Relaxed structures: amorphous SiO2/HfO2 with an oxide layer of 50% Ac and 50% Y

Each slab has the added oxide between SiO2 below and HfO2 above. Learned potentials melted, quenched and relaxed it. DFT then relaxed only its middle, for up to 12 steps.

A slab (Ac4Hf24O108Si24Y4), relaxed in r2SCAN:
164
Lattice="10.5 0 0 0 10.5 0 0 0 29" pbc="T T F"
O 3.003 5.303 5.047
O 2.218 7.992 5.081
O 0.328 6.162 5.28
O 0.389 10.054 5.317
O 3.007 0.001 5.61
O 3.948 2.685 5.601
Si 1.937 6.441 5.585
O 8.006 0.011 5.739
O 5.602 4.932 5.827
O 9.13 8.247 5.806
Si 1.809 9.397 5.843
Si 4.059 4.326 5.893
O 8.254 5.712 6.045
Si 9.46 9.825 6.101
Si 9.542 6.713 6.158
Si 3.913 1.186 6.32
O 5.473 0.71 6.476
Si 6.841 5.403 6.825
Si 6.946 0.243 6.982
O 2.064 6.485 7.211
O 3.537 4.511 7.374
O 1.465 8.93 7.406
O 6.519 6.773 7.648
O 9.767 10.467 7.591
O 10.076 6.903 7.685
O 3.166 1.264 7.765
O 7.665 1.368 7.933
O 7.048 4.171 7.88
O 6.835 9.361 7.852
Si 1.074 7.456 8.046
Si 9.141 1.09 8.607
Si 6.793 7.977 8.707
O 10.055 2.446 8.843
Si 3.751 4.1 8.959
Si 2.957 1.134 9.328
O 5.218 3.542 9.325
Si 6.76 3.988 9.461
O 8.886 4.651 9.536
O 8.101 7.499 9.507
O 4.296 0.219 9.649
O 2.903 2.796 9.605
O 1.185 7.41 9.665
O 5.58 8.269 9.78
O 0.858 4.782 9.911
O 8.904 0.329 10.027
Si 10.14 3.632 9.993
O 3.538 5.318 9.975
O 1.735 0.46 10.054
Si 8.39 6.067 10.215
O 7.352 2.821 10.408
O 6.806 5.457 10.365
Si 4.731 9.473 10.561
Si 0.751 6.23 10.735
O 9.665 6.417 11.139
O 3.572 8.589 11.272
Y 4.718 6.563 11.356
O 10.325 3.121 11.494
Si 8.869 0.072 11.628
O 5.574 10.184 11.74
Si 7.082 2.567 11.999
Ac 2.491 3.684 11.997
O 8.199 9.139 11.956
Y 1.765 9.942 11.983
O 1.636 6.238 12.068
O 5.486 2.267 12.23
O 10.3 0.167 12.33
O 3.23 1.06 12.43
O 7.964 1.244 12.355
Si 4.833 0.831 12.643
O 6.351 7.323 12.61
O 7.541 3.745 12.95
O 4.094 5.375 13.047
Si 7.617 8.199 13.151
O 8.661 7.071 13.639
Ac 9.775 2.588 14.008
O 1.794 8.753 14.047
O 1.677 3.289 14.125
O 4.988 0.39 14.16
Y 2.617 6.665 14.24
Ac 6.473 5.345 14.533
O 7.173 9.081 14.471
O 9.365 4.764 14.849
O 0.93 0.616 14.984
O 4.497 7.422 15.008
Si 0.931 9.513 15.24
O 9.936 8.837 15.305
Hf 5.276 9.189 15.283
O 5.447 3.064 15.366
Hf 9.622 6.59 15.351
Ac 3.096 1.946 15.497
O 7.723 1.398 15.578
O 1.155 6.038 15.773
Si 6.71 2.487 16.219
O 7.847 6.682 16.261
O 3.898 10.233 16.299
Y 8.319 9.94 16.45
O 7.594 3.799 16.599
O 1.47 9.269 16.766
O 6.237 9.506 17.064
O 5.884 5.585 17.482
O 6.003 1.8 17.599
O 2.781 3.888 17.574
Hf 1.186 5.303 17.712
O 9.831 6.157 17.693
O 9.788 1.151 17.773
O 2.775 6.524 17.822
Hf 7.814 5.412 17.888
O 2.634 1.106 18.011
Hf 4.707 10.488 18.071
O 9.437 9.077 18.224
Hf 4.26 5.198 18.349
Hf 0.733 10.296 18.284
O 0.684 3.597 18.914
O 4.004 9.016 19.044
O 7.962 3.673 19.17
Hf 2.54 2.547 19.325
Hf 9.556 2.329 19.378
Hf 9.796 7.514 19.39
Hf 6.278 2.48 19.538
O 4.479 3.586 19.503
Hf 2.72 7.697 19.505
O 1.039 8.856 19.633
O 0.978 6.272 19.719
O 8.114 6.43 19.692
O 4.648 1.102 19.841
O 0.892 1.211 19.911
O 7.874 1.2 19.91
O 4.232 6.315 19.939
O 2.691 2.297 21.546
O 6.188 2.297 21.542
O 9.69 2.299 21.543
O 2.692 7.544 21.529
O 6.195 7.548 21.528
O 9.698 7.545 21.527
O 2.695 5.015 21.729
O 6.193 5.018 21.721
O 9.694 5.017 21.727
O 2.693 10.269 21.733
O 6.192 10.271 21.737
O 9.695 10.271 21.731
Hf 0.943 0.885 22.025
Hf 4.442 0.886 22.029
Hf 7.944 0.886 22.026
Hf 0.945 6.132 22.009
Hf 4.444 6.134 22.008
Hf 7.944 6.135 22.007
Hf 2.694 3.55 23.127
Hf 6.193 3.553 23.122
Hf 9.692 3.551 23.125
Hf 2.693 8.793 23.117
Hf 6.194 8.795 23.119
Hf 9.695 8.794 23.115
O 0.939 2.252 23.5
O 4.445 2.255 23.503
O 7.941 2.257 23.498
O 0.944 4.695 23.543
O 4.445 4.699 23.543
O 7.94 4.701 23.541
O 0.943 7.496 23.485
O 4.447 7.501 23.48
O 7.946 7.502 23.48
O 0.943 9.938 23.547
O 7.946 9.943 23.547
O 4.44 9.942 23.552

A slab (Ac4Hf24O108Si24Y4), relaxed in r2SCAN:
164
Lattice="10.5 0 0 0 10.5 0 0 0 29" pbc="T T F"
O 5.545 3.432 5.126
O 0.218 3.483 5.121
O 7.656 1.917 5.195
O 2.867 2.865 5.16
O 0.972 0.906 5.258
O 0.403 8.743 5.315
O 8.999 10.304 5.315
O 10.279 6.094 5.432
O 8.203 4.44 5.531
Si 1.363 2.436 5.648
Si 7.058 3.302 5.743
O 2.228 7.192 5.844
Si 0.024 10.211 5.836
Si 9.795 4.607 5.882
Si 4.264 2.882 6.006
Si 7.805 0.562 6.06
Si 0.621 7.326 6.055
O 6.435 10.212 6.056
O 4.045 9.175 6.305
O 4.459 1.349 6.534
Si 5.028 10.358 6.838
Si 3.308 7.849 6.853
O 4.31 6.599 7.143
O 1.403 2.57 7.27
O 6.815 3.069 7.314
O 4.238 3.925 7.263
O 10.083 4.404 7.493
O 0.079 10.281 7.474
O 8.265 0.832 7.605
O 0.199 7.421 7.64
O 2.075 5.135 7.675
Si 3.682 5.298 7.897
Si 1.043 3.939 8.07
O 2.537 8.238 8.242
O 5.268 10.115 8.417
Si 9.358 0.05 8.526
Si 1.024 8.273 8.695
O 8.667 9.156 8.862
Si 6.89 3.139 8.967
O 6.552 4.67 9.491
O 3.808 5.416 9.484
O 5.899 1.96 9.566
O 7.218 7.327 9.604
O 8.293 2.849 9.7
O 1.1 3.693 9.661
Si 5.501 0.365 9.812
O 9.768 0.814 9.854
O 0.636 8.664 10.099
Si 7.79 8.75 10.178
Si 6.888 5.994 10.441
O 6.634 9.9 10.464
O 4.131 0.289 10.6
Si 8.951 1.86 10.835
Si 4.104 5.648 11.035
O 2.076 1.729 11.168
Si 1.122 3.008 11.162
O 5.489 6.398 11.194
O 8.618 8.715 11.532
O 10.111 2.675 11.59
O 8 5.771 11.562
Si 3.131 0.659 11.855
O 7.945 1.282 11.926
O 4.139 4.244 11.915
O 2.874 6.259 11.938
O 1.535 4.045 12.34
O 2.398 9.83 12.402
Ac 0.461 8.108 12.525
Si 2.845 4.812 12.874
O 4.055 1.295 12.995
Ac 6.109 2.723 13.003
Si 7.974 6.163 13.226
Y 7.837 9.736 13.457
O 9.554 6.228 13.628
O 7.185 7.542 13.642
O 7.083 4.92 13.779
O 9.834 9.644 13.934
O 3.11 4.952 14.397
O 6.678 0.843 14.572
Ac 3.355 9.548 14.753
O 1.208 7.976 14.858
O 5.613 3.093 15.296
Ac 5.454 5.712 15.534
O 1.502 0.426 15.69
Y 0.059 6.112 15.717
Si 5.886 1.574 15.858
Hf 0.042 9.397 15.92
O 4.543 0.695 16.026
Y 0.094 2.188 16.008
O 9.538 4.132 16.044
O 3.966 7.542 15.974
O 9.247 0.531 16.13
O 9.242 7.749 16.138
O 6.779 1.706 17.236
O 7.204 5.909 17.514
O 1.73 8.995 17.471
O 1.609 2.653 17.607
O 1.862 5.764 17.619
Y 3.096 0.658 17.783
O 4.451 5.642 17.813
O 7.192 9.286 17.77
O 4.267 2.556 17.904
Hf 8.591 4.27 17.925
O 9.759 5.942 17.9
Hf 3.237 7.56 17.914
O 9.452 2.344 17.965
O 4.325 9.283 17.971
O 9.744 9.381 17.961
Hf 8.363 0.489 18.077
Hf 8.418 7.643 18.087
Hf 3.05 4.112 18.291
O 6.918 3.931 19.12
Hf 5.688 2.252 19.319
Hf 5.832 5.792 19.332
Hf 5.766 9.326 19.332
O 1.583 0.601 19.38
Hf 0.457 2.322 19.394
Hf 0.627 5.893 19.409
Hf 0.662 9.287 19.386
O 6.919 0.619 19.55
O 6.94 7.51 19.544
O 1.773 7.562 19.571
O 1.688 4.099 19.741
O 9.646 4.165 19.733
O 4.435 7.448 19.72
O 4.407 0.62 19.79
O 9.613 0.615 19.818
O 9.688 7.601 19.796
O 4.424 4.131 19.87
O 0.31 2.338 21.464
O 5.559 2.337 21.462
O 0.312 5.839 21.465
O 5.562 5.839 21.465
O 0.311 9.337 21.464
O 5.562 9.337 21.465
O 3.033 2.336 21.659
O 8.283 2.335 21.658
O 3.032 5.834 21.659
O 8.284 5.835 21.66
O 3.033 9.333 21.66
O 8.283 9.335 21.66
Hf 4.146 0.585 21.947
Hf 9.397 0.585 21.947
Hf 4.147 4.084 21.947
Hf 9.398 4.084 21.948
Hf 4.148 7.584 21.949
Hf 9.397 7.586 21.948
Hf 1.561 2.333 23.048
Hf 6.81 2.333 23.048
Hf 6.812 5.833 23.049
Hf 1.562 9.332 23.049
Hf 6.811 9.333 23.048
Hf 1.561 5.833 23.05
O 0.265 0.587 23.421
O 5.514 0.588 23.421
O 0.265 4.087 23.422
O 5.515 4.087 23.42
O 0.265 7.589 23.424
O 5.514 7.587 23.423
O 2.706 0.583 23.47
O 7.957 0.583 23.47
O 2.707 4.083 23.473
O 7.957 4.083 23.472
O 2.706 7.581 23.472
O 7.956 7.583 23.472

A slab (Ac4Hf24O108Si24Y4), relaxed in r2SCAN:
164
Lattice="10.5 0 0 0 10.5 0 0 0 29" pbc="T T F"
O 1.528 5.65 5.068
O 10.086 7.745 5.167
O 4.692 8.739 5.209
O 2.846 0.21 5.317
O 0.362 1.265 5.343
O 2.357 2.89 5.269
O 7.409 8.107 5.256
O 3.949 4.829 5.693
Si 0.961 7.053 5.749
O 2.122 8.178 5.688
O 8.904 10.155 5.737
Si 1.901 1.433 5.831
Si 2.369 4.428 5.823
Si 8.849 8.543 5.889
Si 3.306 9.261 5.915
O 8.444 2.309 5.969
O 6.804 4.389 5.982
Si 5.981 8.136 6.019
Si 9.491 1.085 6.189
Si 5.364 5.053 6.463
O 5.612 6.641 6.502
Si 8.04 3.655 6.792
O 9.398 4.539 7.044
O 1.598 4.3 7.278
O 0.579 6.617 7.267
O 6.166 9.104 7.327
O 1.927 1.31 7.464
O 8.875 8.168 7.463
O 3.611 9.394 7.515
O 9.86 1.13 7.776
Si 0.256 5.11 7.782
O 5.057 4.369 7.894
O 7.438 3.297 8.269
Si 4.966 9.235 8.406
Si 0.757 1.27 8.581
Si 6.053 3.764 9.015
O 4.829 7.775 9.149
Si 8.938 8.202 9.068
O 0.198 5 9.368
O 2.726 5.993 9.405
O 1.169 10.421 9.411
O 5.136 10.39 9.46
O 5.37 2.452 9.587
O 10.494 8.158 9.619
O 8.247 6.9 9.664
O 8.285 9.559 9.694
O 0.594 2.316 9.8
Si 3.627 7.192 10.024
O 6.184 4.832 10.268
Si 1.527 5.307 10.274
Si 1.14 9.086 10.289
Si 5.486 1.113 10.444
O 2.631 8.409 10.35
O 6.971 0.883 11.046
O 2.111 3.973 10.978
Si 7.726 9.932 11.183
Si 1.048 2.758 11.316
O 0.91 6.244 11.403
O 4.271 6.518 11.414
O 4.399 1.218 11.591
Si 5.486 5.363 11.661
Ac 8.825 6.153 11.708
O 6.747 8.829 11.79
O 0.879 9.262 11.87
O 1.857 1.623 12.15
O 10.334 3.399 12.189
O 8.963 10.093 12.226
O 4.827 4.075 12.395
O 6.551 6.029 12.634
Si 3.285 1.08 12.758
Si 10.18 9.309 12.98
O 3.378 10.106 13.311
O 9.891 7.73 13.35
Ac 1.959 6.598 13.457
Ac 5.276 8.698 13.625
O 3.77 2.173 13.92
Si 4.396 3.675 13.906
Y 9.781 3.54 14.318
O 0.128 10.12 14.267
O 3.332 4.723 14.481
O 0.612 5.332 14.94
O 8.254 2.044 14.954
O 5.678 3.636 14.97
O 8.396 5.239 14.959
O 3.157 7.871 15.041
O 6.236 10.375 15.234
O 6.193 7.179 15.632
O 0.463 2.487 15.715
Y 9.755 0.672 15.824
Hf 6.742 5.271 15.921
Hf 6.523 1.757 15.968
Y 9.815 6.501 16.2
O 9.031 8.705 16.482
Ac 2.238 3.83 16.647
Y 6.699 8.945 16.838
Hf 2.96 7.813 16.928
O 7.189 3.593 17.118
O 7.707 0.683 17.346
O 4.908 1.547 17.307
O 3.754 6.051 17.289
O 0.949 7.819 17.504
O 4.352 9.116 17.492
O 7.833 6.084 17.639
O 0.534 5.262 17.728
O 0.394 0.237 17.756
Hf 9.878 9.043 18.246
O 4.389 3.892 18.562
O 2.272 2.276 18.807
O 7.811 8.935 18.8
Hf 7.828 3.818 19
Hf 4.418 2.045 19.083
O 9.265 2.305 19.169
Hf 4.308 5.766 19.25
O 2.86 7.511 19.246
Hf 0.956 6.364 19.285
O 5.645 7.49 19.318
Hf 7.692 0.648 19.359
Hf 0.636 1.374 19.375
O 6.521 2.342 19.511
Hf 7.703 6.919 19.497
O 9.77 7.511 19.532
Hf 4.21 9.05 19.476
O 6.338 5.128 19.849
O 2.458 5.104 19.932
O 9.202 5.095 19.887
O 2.658 10.299 19.891
O 5.804 10.353 19.853
O 9.596 10.361 19.917
O 0.77 1.123 21.523
O 4.271 1.122 21.525
O 7.773 1.125 21.524
O 0.773 6.371 21.522
O 4.272 6.372 21.52
O 7.771 6.374 21.522
O 0.776 3.846 21.719
O 4.274 3.845 21.72
O 7.773 3.847 21.718
O 0.778 9.097 21.72
O 4.274 9.095 21.72
O 7.774 9.097 21.719
Hf 2.524 4.96 22.007
Hf 6.024 4.961 22.006
Hf 9.524 4.96 22.005
Hf 2.526 10.21 22.01
Hf 6.024 10.211 22.009
Hf 9.526 10.21 22.007
Hf 0.774 2.374 23.108
Hf 4.274 2.375 23.109
Hf 7.774 2.375 23.108
Hf 0.775 7.624 23.107
Hf 4.274 7.623 23.107
Hf 7.773 7.625 23.107
O 2.522 1.082 23.479
O 6.024 1.082 23.479
O 9.524 1.078 23.48
O 2.524 3.523 23.537
O 6.025 3.522 23.534
O 9.524 3.52 23.53
O 2.526 6.332 23.476
O 6.022 6.331 23.477
O 9.523 6.329 23.477
O 2.525 8.772 23.538
O 6.024 8.772 23.535
O 9.525 8.769 23.53

A slab (Ac4Hf24O108Si24Y4), relaxed in r2SCAN:
164
Lattice="10.5 0 0 0 10.5 0 0 0 30" pbc="T T F"
O 2.196 9.582 5.376
O 3.457 1.497 5.515
O 4.907 9.695 5.534
O 2.229 6.995 5.661
O 3.56 4.339 5.758
O 10.252 8.343 5.891
Si 3.481 10.419 5.946
Si 1.383 8.343 6.095
O 7.583 8.795 6.146
Si 3.714 2.834 6.445
Si 2.72 5.62 6.425
Si 6.082 9.27 6.611
O 9.355 0.16 6.731
O 10.402 2.577 6.656
O 1.267 4.969 6.745
Si 9.071 9.065 6.802
O 5.261 2.635 6.965
O 6.335 0.138 7.426
Si 0.986 3.529 7.419
Si 9.438 1.567 7.512
O 2.467 2.821 7.542
O 5.471 8.047 7.475
O 3.37 10.364 7.587
O 7.912 2.169 7.665
O 3.667 6.087 7.671
O 1.453 8.596 7.701
Si 6.341 1.71 7.781
O 9.073 8.654 8.391
Si 4.519 7.212 8.483
Si 2.511 9.425 8.604
O 0.241 3.894 8.793
O 10.253 1.353 8.906
O 9.43 6.233 9.131
O 3.45 8.221 9.195
O 6.071 1.907 9.396
O 5.364 6.345 9.471
Si 9.065 7.698 9.711
O 1.786 10.288 9.701
Si 10.286 5.057 9.812
Si 0.636 0.824 10.139
O 1.145 5.663 10.468
O 7.666 7.61 10.525
O 1.447 2.091 10.729
Y 4.537 4.921 10.717
O 10.171 8.154 10.797
O 9.299 4.453 10.927
Si 6.321 1.947 11.027
O 10.318 0.141 11.35
O 7.855 2.379 11.467
O 6.109 0.443 11.624
O 5.225 2.987 11.6
O 6.048 5.714 11.858
Si 6.88 7.082 11.852
Si 1.752 5.639 11.978
O 3.236 6.313 11.977
Si 0.157 9.153 11.99
Si 8.871 3.469 12.124
O 2.312 4.059 12.079
Si 1.432 2.669 12.222
O 5.876 8.347 12.242
O 1.684 8.935 12.364
O 10.356 2.938 12.686
Si 6.083 9.878 12.839
O 0.777 6.006 13.149
O 7.881 6.825 13.113
Y 3.408 8.154 13.255
O 2.117 1.932 13.45
O 8.166 4.202 13.363
O 9.786 8.988 13.366
O 4.717 9.954 13.72
O 7.39 10.006 13.777
Ac 4.361 3.744 14.056
Si 7.61 5.545 14.132
Si 8.92 9.953 14.39
O 9.602 0.875 14.582
O 6.082 5.394 14.671
Y 0.622 2.298 15.036
O 5.474 1.909 15.052
O 2.67 7.465 15.11
Ac 0.244 6.806 15.312
O 8.476 5.932 15.443
O 2.592 3.991 15.545
O 8.943 9.191 15.841
Y 4.759 10.355 15.876
O 7.651 3.167 16.105
O 10.483 4.121 16.175
Si 6.46 2.138 16.338
O 5.082 8.327 16.369
O 2.705 9.838 16.486
O 6.824 0.563 16.717
O 1.555 1.948 16.989
Ac 6.588 6.458 17.083
Hf 3.273 7.728 17.116
Hf 1.862 4.193 17.365
O 1.711 6.226 17.396
O 5.454 2.733 17.465
Hf 9.076 3.519 17.489
Hf 8.51 10.183 17.623
O 9.168 1.571 17.76
Hf 1.858 0.329 17.987
O 4.382 6.366 18.071
O 7.831 8.254 18.261
O 8.017 4.888 18.515
O 0.017 9.814 18.491
O 3.683 0.893 18.807
O 0.261 3.773 18.759
O 3.283 3.867 18.794
O 3.159 8.854 18.887
Hf 4.787 2.595 19.314
O 7.333 10.37 19.425
O 6.96 2.729 19.64
O 1.317 1.149 19.963
O 6.563 6.516 20.079
Hf 7.233 8.381 20.146
Ac 3.517 5.829 20.29
Hf 7.275 4.657 20.38
Hf 3.772 10.074 20.44
Hf 0.286 2.876 20.503
Hf 0.1 10.095 20.542
O 5.202 1.168 20.796
Hf 7.291 1.209 20.837
O 9.344 1.217 20.833
O 5.284 4.107 20.844
O 8.981 8.839 21.031
O 5.37 8.933 20.953
O 1.87 3.828 21.124
O 8.989 3.858 21.09
O 1.913 9.257 21.084
O 0.181 5.152 22.697
O 3.68 5.15 22.698
O 7.183 5.152 22.697
O 0.181 10.4 22.679
O 3.678 10.399 22.679
O 7.18 10.399 22.681
O 0.183 2.629 22.888
O 3.685 2.626 22.887
O 7.184 2.628 22.889
O 0.181 7.873 22.88
O 3.683 7.874 22.882
O 7.182 7.873 22.881
Hf 1.934 3.743 23.183
Hf 5.434 3.742 23.184
Hf 8.933 3.744 23.183
Hf 1.932 8.991 23.164
Hf 5.433 8.99 23.163
Hf 8.933 8.989 23.164
Hf 0.183 1.154 24.267
Hf 3.683 1.152 24.267
Hf 7.184 1.154 24.268
Hf 0.182 6.41 24.277
Hf 3.682 6.411 24.277
Hf 7.182 6.41 24.278
O 1.933 10.365 24.632
O 5.431 10.365 24.631
O 8.935 10.363 24.632
O 1.934 2.304 24.703
O 5.435 2.303 24.706
O 8.933 2.302 24.705
O 1.93 5.118 24.652
O 5.432 5.119 24.652
O 8.931 5.118 24.653
O 1.931 7.56 24.697
O 5.432 7.56 24.699
O 8.932 7.559 24.699

A slab (Ac4Hf24O108Si24Y4), relaxed in r2SCAN:
164
Lattice="10.5 0 0 0 10.5 0 0 0 30" pbc="T T F"
O 2.8 1.732 5.411
O 3.78 4.45 5.504
O 2.109 9.531 5.644
O 5.702 6.305 5.759
O 2.849 6.98 5.836
Si 3.501 2.99 6.194
Si 4.111 5.93 6.155
O 8.087 7.658 6.23
Si 2.239 0.499 6.342
O 0.204 7.961 6.542
Si 1.842 8.138 6.485
O 8.111 5.045 6.632
Si 7.133 6.383 6.632
O 4.866 2.257 6.684
O 9.102 10.183 6.747
O 0.777 1.049 6.769
Si 9.228 8.556 6.999
O 8.94 2.442 7.057
Si 9.775 1.052 7.356
O 2.535 3.349 7.458
O 3.264 0.193 7.623
Si 8.142 3.76 7.657
O 4.159 5.885 7.779
O 6.579 3.515 7.935
O 2.259 8.384 8.054
Si 5.511 2.351 8.158
O 6.653 6.576 8.174
O 4.837 8.443 8.188
Si 3.508 9.333 8.517
Si 5.133 6.892 8.622
O 8.918 8.432 8.59
O 6.283 1.079 8.804
O 9.939 0.973 8.976
Si 2.794 3.078 9.027
O 4.367 2.756 9.227
O 8.663 4.085 9.168
O 1.87 1.9 9.567
O 2.623 4.488 9.841
O 10.344 5.765 10.014
O 4.696 6.301 10.09
Si 8.683 8.75 10.14
O 3.511 9.612 10.093
Si 0.372 1.629 10.196
Si 6.877 0.866 10.335
O 8.108 10.257 10.395
Si 9.518 4.425 10.484
O 10.445 3.128 10.685
Si 3.213 5.745 10.675
O 2.106 6.971 10.675
O 7.522 7.816 10.81
O 10.101 8.301 10.861
O 7.149 2.281 10.986
Si 0.476 6.902 10.964
O 5.657 0.187 11.153
O 0.418 0.673 11.448
Si 4.465 9.671 11.402
O 8.627 4.776 11.792
O 5.096 8.217 11.786
Ac 6.207 4.243 11.89
O 3.569 5.327 12.187
Si 6.633 7.846 12.18
O 0.405 6.319 12.466
O 3.634 10.182 12.67
O 6.873 6.471 12.967
O 7.106 9.066 13.172
O 1.454 8.638 13.308
Ac 10.108 0.155 13.545
Y 2.265 6.525 13.651
O 8.776 2.173 13.754
Y 9.168 6.013 13.771
Si 2.728 9.475 13.821
O 5.892 3.623 14.33
O 3.588 8.253 14.55
O 9.03 8.164 14.62
Si 7.577 8.895 14.726
O 2.248 0.131 14.802
Hf 7.78 2.877 15.134
O 0.835 6.103 15.172
O 8.524 4.665 15.293
O 7.591 10.396 15.348
O 4.444 5.758 15.425
Si 4.983 4.205 15.613
O 3.685 3.251 15.843
O 6.661 8.097 15.822
O 10.309 0.092 16.112
Hf 4.663 7.736 16.146
Y 3.192 1.194 16.381
O 1.149 2.146 16.71
O 8.903 2.35 16.706
O 4.753 9.815 16.667
O 6.033 4.003 16.844
Ac 0.164 8.172 16.765
Si 10.223 1.413 17.026
Ac 1.512 4.514 17.036
Hf 6.973 9.926 17.314
O 3.492 7.806 17.685
Y 8.128 4.747 17.804
O 9.191 6.64 17.889
O 8.749 9.644 18.02
O 6.217 0.955 18.238
O 1.243 6.499 18.219
O 3.49 5.049 18.324
O 2.989 0.61 18.462
O 6.466 6.094 18.485
O 10.111 1.277 18.664
O 6.154 8.721 18.78
Hf 4.284 9.531 18.854
O 9.92 4.167 18.95
Hf 5.247 4.528 19.047
O 7.041 3.427 19.311
O 0.444 8.541 19.338
Hf 2.819 6.614 19.518
O 1.682 3.13 19.697
Hf 10.005 6.703 19.736
Hf 9.658 9.915 19.852
Hf 6.404 1.731 20.045
O 4.577 2.857 19.991
Hf 6.745 7.227 20.135
O 3.636 8.294 20.13
Hf 2.91 1.656 20.17
Hf 10.355 2.711 20.163
O 8.496 8.276 20.255
O 4.705 0.401 20.491
O 8.204 5.836 20.508
O 4.839 5.924 20.477
O 1.048 0.758 20.609
O 8.227 0.868 20.554
O 1.219 5.96 20.609
O 2.954 4.252 22.174
O 6.454 4.25 22.176
O 9.953 4.252 22.178
O 2.954 9.5 22.175
O 6.453 9.501 22.175
O 9.952 9.502 22.174
O 2.954 1.527 22.37
O 6.454 1.528 22.372
O 9.953 1.529 22.372
O 2.954 6.778 22.372
O 6.455 6.777 22.372
O 9.955 6.78 22.368
Hf 1.203 0.416 22.657
Hf 4.704 0.415 22.659
Hf 8.202 0.416 22.659
Hf 1.203 5.666 22.66
Hf 4.704 5.666 22.66
Hf 8.204 5.665 22.659
Hf 2.954 3.001 23.758
Hf 6.454 3.003 23.76
Hf 9.954 3.001 23.76
Hf 2.954 8.252 23.759
Hf 6.455 8.25 23.759
Hf 9.954 8.251 23.758
O 1.207 4.296 24.132
O 4.7 4.296 24.133
O 8.2 4.297 24.134
O 1.202 9.546 24.13
O 4.703 9.546 24.132
O 8.202 9.546 24.132
O 1.203 1.855 24.182
O 4.704 1.855 24.184
O 8.204 1.857 24.184
O 1.203 7.105 24.184
O 4.705 7.105 24.184
O 8.206 7.105 24.184

A slab (Ac4Hf24O108Si24Y4), relaxed in r2SCAN:
164
Lattice="10.5 0 0 0 10.5 0 0 0 30" pbc="T T F"
O 2.996 5.014 5.364
O 5.246 6.572 5.705
O 5.366 3.873 5.765
Si 4.455 5.193 6.067
O 0.257 4.085 6.329
O 7.318 8.254 6.3
Si 1.819 4.564 6.432
O 7.016 1.911 6.504
O 10.146 8.079 6.654
Si 5.887 7.631 6.79
O 3.101 0.407 6.885
Si 5.922 2.995 7.025
O 2.465 3.141 6.953
O 4.772 8.794 7.043
O 1.563 6.036 7.095
Si 8.675 8.676 7.137
O 8.685 10.321 7.186
Si 8.118 1.306 7.538
Si 0.922 7.451 7.534
O 2.119 8.527 7.471
Si 3.167 1.871 7.633
O 9.255 2.443 7.649
Si 3.418 9.474 7.618
O 4.248 5.209 7.725
O 4.739 2.2 7.781
Si 10.026 3.853 7.782
O 6.521 4.073 8.116
O 9.201 5.213 8.182
O 6.17 6.789 8.163
Si 5.619 5.339 8.635
O 8.483 7.932 8.563
O 0.644 3.569 8.936
O 7.323 1.287 8.952
O 0.328 7.123 9.028
O 2.486 1.594 9.089
Si 9.276 6.598 9.081
O 3.622 9.763 9.221
Si 2.802 0.388 10.131
O 5.397 5.21 10.17
O 8.449 6.276 10.409
Si 7.596 1.499 10.513
Si 0.76 3.702 10.581
O 8.113 2.966 10.961
O 1.75 10.042 10.995
O 8.754 0.502 11.053
O 6.141 1.184 11.101
O 2.173 4.263 11.08
O 3.569 1.154 11.338
O 10.084 4.626 11.259
O 7.901 8.636 11.398
O 0.224 2.405 11.574
O 4.879 3.442 11.714
Si 7.787 7.046 11.653
Si 5.478 5.046 11.815
O 6.202 6.709 11.842
Si 4.913 1.886 11.865
Si 9.305 3.375 12.003
Ac 3.282 8.068 11.981
Si 8.532 9.875 12.205
O 4.019 5.687 12.334
Si 2.559 4.923 12.563
O 5.168 9.222 12.697
O 1.647 6.216 12.902
Y 1.046 0.527 12.979
O 6.518 4.643 13.03
O 9.92 9.563 12.972
O 8.515 6.756 13.053
O 7.441 10.486 13.23
O 5.043 1.321 13.393
O 8.874 3.409 13.528
O 2.762 3.753 13.641
Si 5.847 10.396 13.573
O 2.156 9.155 13.893
Ac 6.363 7.456 14.445
Ac 10.35 7.309 14.471
Hf 7.214 4.046 14.767
O 1.335 1.232 14.938
O 4.007 7.576 14.955
O 5.8 9.91 15.085
Hf 4.007 3.667 15.239
O 5.374 5.208 15.323
Si 2.857 8.638 15.315
O 5.963 2.693 15.453
O 8.396 8.388 15.562
O 9.364 1.006 15.775
O 8.107 5.534 15.846
Si 0.42 1.048 16.239
O 1.728 7.782 16.161
O 2.822 4.801 16.367
O 3.299 9.748 16.423
Y 5.045 0.783 16.614
O 3.519 2.368 16.655
Hf 8.718 9.927 16.863
O 0.443 10.047 17.009
Y 4.313 6.194 17.175
O 7.053 0.317 17.42
O 0.731 2.04 17.505
Hf 7.649 6.622 17.571
O 6.04 7.768 17.695
Hf 2.195 3.498 17.969
O 6.163 5.151 17.964
Hf 1.989 8.895 18.012
O 8.905 8.217 18.062
O 9.106 0.707 18.698
O 3.576 7.741 18.722
O 5.175 0.98 18.807
O 0.807 4.664 18.759
O 3.744 4.645 18.886
O 0.793 7.828 19.099
O 2.179 10.379 19.319
Hf 7.219 0.898 19.355
O 8.051 6.248 19.458
Hf 0.39 1.024 19.593
O 2.249 2.324 19.629
O 7.315 3.046 19.588
Hf 5.66 4.368 19.75
Hf 5.56 8.184 19.754
Y 9.312 4.375 19.923
O 7.229 9.334 19.932
Hf 9.413 8.011 20.008
Hf 3.721 1.054 20.168
Ac 2.22 6.135 20.309
O 5.24 6.279 20.543
O 10.22 2.558 20.617
O 4.64 9.685 20.639
O 10.229 9.791 20.605
O 4.826 2.741 20.667
O 10.245 6.245 20.724
O 3.538 0.984 22.269
O 8.79 0.984 22.258
O 3.54 4.462 22.267
O 8.79 4.461 22.259
O 3.552 7.972 22.264
O 8.803 7.972 22.254
O 0.82 0.974 22.464
O 6.067 0.974 22.463
O 0.82 4.467 22.465
O 6.069 4.467 22.463
O 0.83 7.971 22.455
O 6.079 7.972 22.451
Hf 10.203 2.72 22.748
Hf 4.964 6.22 22.745
Hf 10.216 6.219 22.741
Hf 4.963 9.722 22.747
Hf 10.216 9.721 22.739
Hf 4.951 2.721 22.755
Hf 7.546 0.973 23.847
Hf 7.546 4.467 23.847
Hf 2.301 7.969 23.848
Hf 7.553 7.97 23.839
Hf 2.293 0.972 23.855
Hf 2.295 4.467 23.854
O 3.589 2.723 24.236
O 8.84 2.722 24.227
O 3.597 6.22 24.218
O 8.848 6.219 24.21
O 3.597 9.723 24.219
O 8.848 9.724 24.208
O 1.146 2.72 24.277
O 6.398 2.722 24.276
O 1.156 6.223 24.272
O 6.408 6.225 24.268
O 1.156 9.717 24.271
O 6.409 9.719 24.269
